Relaxed structures: Fm-3m SrF2(111) on P63mc InN(0001)A

3 cells of SrF2(111) on 4 of InN(0001)A, with [11-2] along [11-20]; the film is strained by +0.1% and +0.1% in the plane and +0.0% along its normal. The learned potential PET-MAD placed the film on the substrate, for up to three pairs of terminations. DFT then relaxed up to 6 Å on each side of the interface, with the rest of the substrate held and the rest of the film rigid, and the same atoms of each slab alone.

The interface (36 F, 32 In, 32 N and 18 Sr atoms), relaxed in r2SCAN+rVV10:
118
Lattice="7.0808 0 0 -3.5404 6.1322 0 0 0 56" pbc="T T F"
N 3.545 2.076 7.256
N -1.799 5.09 7.26
N 1.802 5.083 7.263
In 3.544 4.084 7.839
In 1.969 0.907 7.876
In 5.117 0.903 7.874
In -0.001 4.304 7.875
N 1.759 1.03 10.032
N 5.324 1.029 10.03
N 0 4.071 10.032
N 3.54 4.085 10.06
In 0 2.042 10.729
In 3.541 2.064 10.712
In -1.789 5.098 10.711
In 1.789 5.098 10.711
N 0 2.044 12.879
N 3.54 2.044 12.879
N -1.77 5.11 12.879
N 1.77 5.11 12.879
In 1.77 1.022 13.573
In 5.311 1.022 13.573
In 0 4.088 13.573
In 3.54 4.088 13.573
N 1.77 1.022 15.74
N 5.311 1.022 15.74
N 0 4.088 15.74
N 3.54 4.088 15.74
In 0 2.044 16.434
In 3.54 2.044 16.434
In -1.77 5.11 16.434
In 1.77 5.11 16.434
N 0 2.044 18.602
N 3.54 2.044 18.602
N -1.77 5.11 18.602
N 1.77 5.11 18.602
In 1.77 1.022 19.296
In 5.311 1.022 19.296
In 0 4.088 19.296
In 3.54 4.088 19.296
N 1.77 1.022 21.463
N 5.311 1.022 21.463
N 0 4.088 21.463
N 3.54 4.088 21.463
In 0 2.044 22.157
In 3.54 2.044 22.157
In -1.77 5.11 22.157
In 1.77 5.11 22.157
N 0.052 2.045 24.335
N 3.491 2.026 24.321
N -1.76 5.146 24.338
N 1.784 5.088 24.291
In 5.312 1.027 24.881
In 0.004 4.099 25.001
In 3.564 4.076 24.977
In 1.771 1.012 25.202
N 5.31 0.992 26.977
N 3.553 4.064 27.125
N 0.047 4.133 27.168
N 1.76 0.987 27.507
In 1.837 5.138 27.628
In -0.167 2.101 27.901
In 3.698 2.055 27.949
In -1.773 4.895 28.076
N 5.333 2.861 29.274
F 2.262 5.819 29.66
F -1.814 5.633 30.368
F 1.629 3.272 30.493
Sr 0.391 1.367 31.22
Sr 3.971 3.547 31.256
Sr 0.483 5.307 31.297
F 3.06 1.343 32.037
F -0.757 3.369 32.166
F 2.804 5.54 32.208
F 0.549 1.375 33.716
F 4.027 3.434 33.788
F 0.491 5.416 33.776
Sr 2.881 1.365 34.566
Sr -0.68 3.397 34.624
Sr 2.87 5.457 34.638
F 5.231 1.363 35.441
F 1.69 3.407 35.441
F -1.85 5.451 35.441
F 2.871 1.363 37.108
F -0.67 3.407 37.108
F 2.871 5.451 37.108
Sr 5.231 1.363 37.942
Sr 1.69 3.407 37.942
Sr -1.85 5.451 37.942
F 0.51 1.363 38.776
F 4.051 3.407 38.776
F 0.51 5.451 38.776
F 5.231 1.363 40.443
F 1.69 3.407 40.443
F -1.85 5.451 40.443
Sr 0.51 1.363 41.276
Sr 4.051 3.407 41.276
Sr 0.51 5.451 41.276
F 2.871 1.363 42.11
F -0.67 3.407 42.11
F 2.871 5.451 42.11
F 0.51 1.363 43.777
F 4.051 3.407 43.777
F 0.51 5.451 43.777
Sr 2.869 1.363 44.612
Sr -0.672 3.407 44.612
Sr 2.869 5.451 44.612
F 5.23 1.361 45.449
F 1.69 3.405 45.449
F -1.85 5.45 45.449
F 2.873 1.36 47.089
F -0.667 3.404 47.089
F 2.873 5.448 47.089
Sr 5.232 1.359 47.924
Sr 1.692 3.403 47.924
Sr -1.849 5.447 47.924
F 0.512 1.359 48.738
F 4.053 3.403 48.738
F 0.512 5.447 48.738

The strained slab of Fm-3m SrF2(111) alone (36 F and 18 Sr atoms), relaxed in r2SCAN+rVV10:
54
Lattice="7.0808 0 0 -3.5404 6.1322 0 0 0 32" pbc="T T F"
F 5.251 1.359 6.87
F 1.71 3.403 6.87
F -1.83 5.447 6.87
Sr 0.529 1.357 7.683
Sr 4.069 3.401 7.683
Sr 0.529 5.445 7.683
F 2.888 1.356 8.522
F -0.652 3.4 8.522
F 2.888 5.444 8.522
F 0.528 1.357 10.158
F 4.069 3.401 10.158
F 0.528 5.446 10.158
Sr 2.887 1.357 10.999
Sr -0.653 3.401 10.999
Sr 2.887 5.445 10.999
F 5.247 1.356 11.833
F 1.707 3.4 11.833
F -1.834 5.444 11.833
F 2.887 1.356 13.5
F -0.654 3.4 13.5
F 2.887 5.444 13.5
Sr 5.247 1.356 14.334
Sr 1.707 3.4 14.334
Sr -1.834 5.444 14.334
F 0.526 1.356 15.168
F 4.067 3.4 15.168
F 0.527 5.444 15.168
F 5.247 1.356 16.835
F 1.707 3.4 16.835
F -1.834 5.444 16.835
Sr 0.526 1.356 17.668
Sr 4.067 3.4 17.668
Sr 0.527 5.444 17.668
F 2.887 1.356 18.502
F -0.654 3.4 18.502
F 2.887 5.444 18.502
F 0.526 1.356 20.169
F 4.067 3.4 20.169
F 0.527 5.444 20.169
Sr 2.885 1.356 21.004
Sr -0.656 3.4 21.004
Sr 2.885 5.444 21.004
F 5.247 1.355 21.841
F 1.706 3.399 21.841
F -1.834 5.443 21.841
F 2.89 1.354 23.481
F -0.651 3.398 23.481
F 2.89 5.442 23.481
Sr 5.248 1.353 24.316
Sr 1.708 3.397 24.316
Sr -1.833 5.441 24.316
F 0.528 1.353 25.13
F 4.069 3.397 25.13
F 0.528 5.441 25.13

The interface (36 F, 32 In, 32 N and 18 Sr atoms), relaxed in r2SCAN+rVV10:
118
Lattice="7.0808 0 0 -3.5404 6.1322 0 0 0 57.6" pbc="T T F"
In 5.3 1.017 7.165
N 5.31 1.019 9.356
N 1.77 1.018 9.57
N -0.001 4.084 9.565
N 3.542 4.084 9.57
In 0.01 2.048 10.033
In 3.529 2.047 10.036
In -1.77 5.106 9.978
In 1.77 5.094 10.035
N -0.009 2.038 12.234
N 3.55 2.038 12.236
N -1.771 5.11 12.22
N 1.77 5.12 12.235
In 1.77 1.017 12.853
In 5.311 1.021 12.885
In -0.004 4.089 12.853
In 3.544 4.089 12.853
N 1.77 1.022 15.042
N 5.311 1.022 15.042
N 0 4.088 15.042
N 3.54 4.088 15.042
In 0 2.044 15.736
In 3.54 2.044 15.736
In -1.77 5.11 15.736
In 1.77 5.11 15.736
N 0 2.044 17.903
N 3.54 2.044 17.903
N -1.77 5.11 17.903
N 1.77 5.11 17.903
In 1.77 1.022 18.598
In 5.311 1.022 18.598
In 0 4.088 18.598
In 3.54 4.088 18.598
N 1.77 1.022 20.765
N 5.311 1.022 20.765
N 0 4.088 20.765
N 3.54 4.088 20.765
In 0 2.044 21.459
In 3.54 2.044 21.459
In -1.77 5.11 21.459
In 1.77 5.11 21.459
N 0 2.044 23.626
N 3.54 2.044 23.626
N -1.77 5.11 23.626
N 1.77 5.11 23.626
In 1.77 1.022 24.321
In 5.311 1.022 24.321
In 0 4.088 24.321
In 3.54 4.088 24.321
N 1.825 1.037 26.494
N 5.312 1.022 26.454
N -0.014 4.035 26.494
N 3.502 4.128 26.494
In -1.769 5.111 27.101
In 0 1.968 27.207
In 3.609 2.081 27.208
In 1.706 5.15 27.207
N -1.769 5.111 29.31
N 0.031 1.869 29.368
N 3.682 2.158 29.369
N 1.603 5.175 29.367
In 1.935 1.054 29.751
In -0.054 3.933 29.751
In 3.432 4.214 29.751
Sr 5.311 1.024 31.099
F 2.708 0.925 31.802
F -0.547 3.328 31.803
F 3.16 4.948 31.802
Sr 1.775 3.067 33.119
Sr -1.766 5.111 33.14
F 0.664 1.043 33.699
F 4.085 3.115 33.695
F 0.578 5.042 33.697
F 1.777 3.067 35.47
F -1.764 5.11 35.492
F 5.317 1.023 35.59
Sr 0.541 1.025 36.282
Sr 4.164 3.017 36.282
Sr 0.627 5.158 36.282
F 2.957 1.023 37.106
F -0.583 3.067 37.106
F 2.957 5.111 37.106
F 0.597 1.023 38.773
F 4.137 3.067 38.773
F 0.597 5.111 38.773
Sr 2.957 1.023 39.607
Sr -0.583 3.067 39.607
Sr 2.957 5.111 39.607
F 5.318 1.023 40.441
F 1.777 3.067 40.441
F -1.763 5.111 40.441
F 2.957 1.023 42.108
F -0.583 3.067 42.108
F 2.957 5.111 42.108
Sr 5.318 1.023 42.942
Sr 1.777 3.067 42.942
Sr -1.763 5.111 42.942
F 0.597 1.023 43.775
F 4.137 3.067 43.775
F 0.597 5.111 43.775
F 5.318 1.023 45.442
F 1.777 3.067 45.442
F -1.763 5.111 45.442
Sr 0.595 1.023 46.277
Sr 4.136 3.067 46.277
Sr 0.595 5.111 46.277
F 2.957 1.021 47.115
F -0.583 3.066 47.115
F 2.957 5.11 47.115
F 0.6 1.02 48.754
F 4.14 3.064 48.754
F 0.6 5.108 48.754
Sr 2.958 1.019 49.59
Sr -0.582 3.063 49.59
Sr 2.959 5.107 49.59
F 5.32 1.019 50.403
F 1.779 3.063 50.403
F -1.761 5.107 50.403
